Relaxed structures: Ta(110) on TiO2(101) (rutile structure)

The metal film is strained to fit the substrate, and the learned potential PET-MAD placed it. DFT then relaxed the substrate's upper half and the film's two nearest planes, with the rest of the film rigid.

The substrate's slab alone (48 O and 24 Ti atoms), relaxed in r2SCAN+rVV10:
72
Lattice="0 4.5833 0 -16.3549 0 0 0 0 28.8733" pbc="T T F"
O -15.277 3.26 5.5
O -9.826 3.26 5.5
O -4.374 3.26 5.5
O -12.551 3.615 5.5
O -7.1 3.615 5.5
O -1.648 3.615 5.5
Ti -11.277 2.534 6.308
Ti -5.825 2.534 6.308
Ti -0.374 2.534 6.308
Ti -14.002 4.341 6.308
Ti -8.551 4.341 6.308
Ti -3.099 4.341 6.308
O -15.654 0.906 6.947
O -10.203 0.906 6.947
O -4.751 0.906 6.947
O -12.928 1.386 6.947
O -7.477 1.386 6.947
O -2.025 1.386 6.947
O -11.411 3.21 7.987
O -5.959 3.21 7.987
O -0.508 3.21 7.987
O -14.137 3.666 7.987
O -8.685 3.666 7.987
O -3.234 3.666 7.987
Ti -15.739 0.157 8.648
Ti -10.287 0.157 8.648
Ti -4.836 0.157 8.648
Ti -13.013 2.135 8.649
Ti -7.561 2.135 8.649
Ti -2.11 2.135 8.649
O -11.8 0.897 9.462
O -6.348 0.897 9.462
O -0.896 0.897 9.462
O -14.526 1.395 9.462
O -9.074 1.395 9.462
O -3.622 1.395 9.462
O -12.991 3.181 10.417
O -7.539 3.181 10.417
O -2.087 3.181 10.417
O -15.717 3.695 10.417
O -10.265 3.695 10.417
O -4.813 3.695 10.417
Ti -14.512 2.449 11.237
Ti -9.06 2.449 11.237
Ti -3.609 2.449 11.237
Ti -11.786 4.426 11.237
Ti -6.335 4.426 11.237
Ti -0.883 4.426 11.237
O -13.385 0.917 11.9
O -7.934 0.917 11.9
O -2.482 0.917 11.9
O -16.111 1.375 11.9
O -10.66 1.375 11.9
O -5.208 1.375 11.9
O -14.595 3.198 12.939
O -9.143 3.198 12.939
O -3.691 3.198 12.939
O -11.869 3.677 12.939
O -6.417 3.677 12.939
O -0.966 3.677 12.939
Ti -13.519 0.242 13.58
Ti -8.067 0.242 13.58
Ti -2.616 0.242 13.58
Ti -16.245 2.05 13.58
Ti -10.793 2.05 13.58
Ti -5.341 2.05 13.58
O -14.971 0.968 14.387
O -9.519 0.968 14.387
O -4.067 0.968 14.387
O -12.245 1.324 14.387
O -6.793 1.324 14.387
O -1.342 1.324 14.387

The strained film alone (40 Ta atoms), relaxed in r2SCAN+rVV10:
40
Lattice="0 4.5833 0 -16.3549 0 0 0 0 28.8733" pbc="T T F"
Ta -16.038 2.284 16.492
Ta -12.767 2.284 16.492
Ta -9.496 2.284 16.492
Ta -6.225 2.284 16.492
Ta -2.954 2.284 16.492
Ta -14.402 4.576 16.492
Ta -11.131 4.576 16.492
Ta -7.86 4.576 16.492
Ta -4.589 4.576 16.492
Ta -1.318 4.576 16.492
Ta -14.405 2.282 18.767
Ta -11.134 2.282 18.767
Ta -7.863 2.282 18.767
Ta -4.592 2.282 18.767
Ta -1.321 2.282 18.767
Ta -16.04 4.573 18.767
Ta -12.769 4.573 18.767
Ta -9.498 4.573 18.767
Ta -6.227 4.573 18.767
Ta -2.956 4.573 18.767
Ta -16.041 2.279 21.089
Ta -12.77 2.279 21.089
Ta -9.5 2.279 21.089
Ta -6.229 2.279 21.089
Ta -2.958 2.279 21.089
Ta -14.406 4.571 21.089
Ta -11.135 4.571 21.089
Ta -7.864 4.571 21.089
Ta -4.593 4.571 21.089
Ta -1.322 4.571 21.089
Ta -14.406 2.279 23.419
Ta -11.135 2.279 23.419
Ta -7.864 2.279 23.419
Ta -4.593 2.279 23.419
Ta -1.322 2.279 23.419
Ta -16.041 4.571 23.419
Ta -12.771 4.571 23.419
Ta -9.5 4.571 23.419
Ta -6.229 4.571 23.419
Ta -2.958 4.571 23.419
